Relaxed surfaces of TaSe2 (P63/mmc)

Miller indices refer to the conventional cell with roughly a = 3.5 Å, c = 25.4 Å. A slab's termination, or an adsorbate's site, needn't be the most stable one. Unless it was free, the lattice is the bulk crystal's, which may come from another functional.

A (0001) slab (32 Se and 16 Ta atoms), relaxed in r2SCAN+D4 with the first 24 atoms held:
48
Lattice="3.4758 0 0 0 12.0407 0 0 0 37.4738" pbc="T T F"
Se 0 2.007 13.895
Se 1.738 5.017 13.896
Se 0 8.027 13.895
Se 1.738 11.037 13.896
Ta 0 0.001 15.533
Ta 1.738 3.01 15.533
Ta 0 6.021 15.533
Ta 1.738 9.03 15.533
Se 1.738 1.003 17.171
Se 0 4.014 17.17
Se 1.738 7.024 17.171
Se 0 10.034 17.17
Se 0 2.004 20.303
Se 1.738 5.015 20.308
Se 0 8.025 20.303
Se 1.738 11.035 20.308
Ta 0 0 21.96
Ta 1.738 3.01 21.96
Ta 0 6.02 21.96
Ta 1.738 9.031 21.96
Se 0 2.004 23.616
Se 1.738 5.015 23.611
Se 0 8.025 23.616
Se 1.738 11.035 23.611
Se 1.738 1.003 7.438
Se 0 4.013 7.449
Se 1.738 7.023 7.438
Se 0 10.034 7.449
Ta 0 0 9.102
Ta 1.738 3.001 9.102
Ta 0 6.021 9.102
Ta 1.738 9.022 9.102
Se 1.738 1.003 10.763
Se 0 4.013 10.753
Se 1.738 7.023 10.763
Se 0 10.034 10.753
Se 1.738 1.002 26.739
Se 0 4.012 26.739
Se 1.738 7.022 26.739
Se 0 10.032 26.739
Ta 1.738 3.008 28.371
Ta 0 6.018 28.371
Ta 1.738 9.028 28.371
Ta 0 12.038 28.371
Se 0 2.004 30.013
Se 1.738 5.014 30.013
Se 0 8.024 30.013
Se 1.738 11.034 30.013
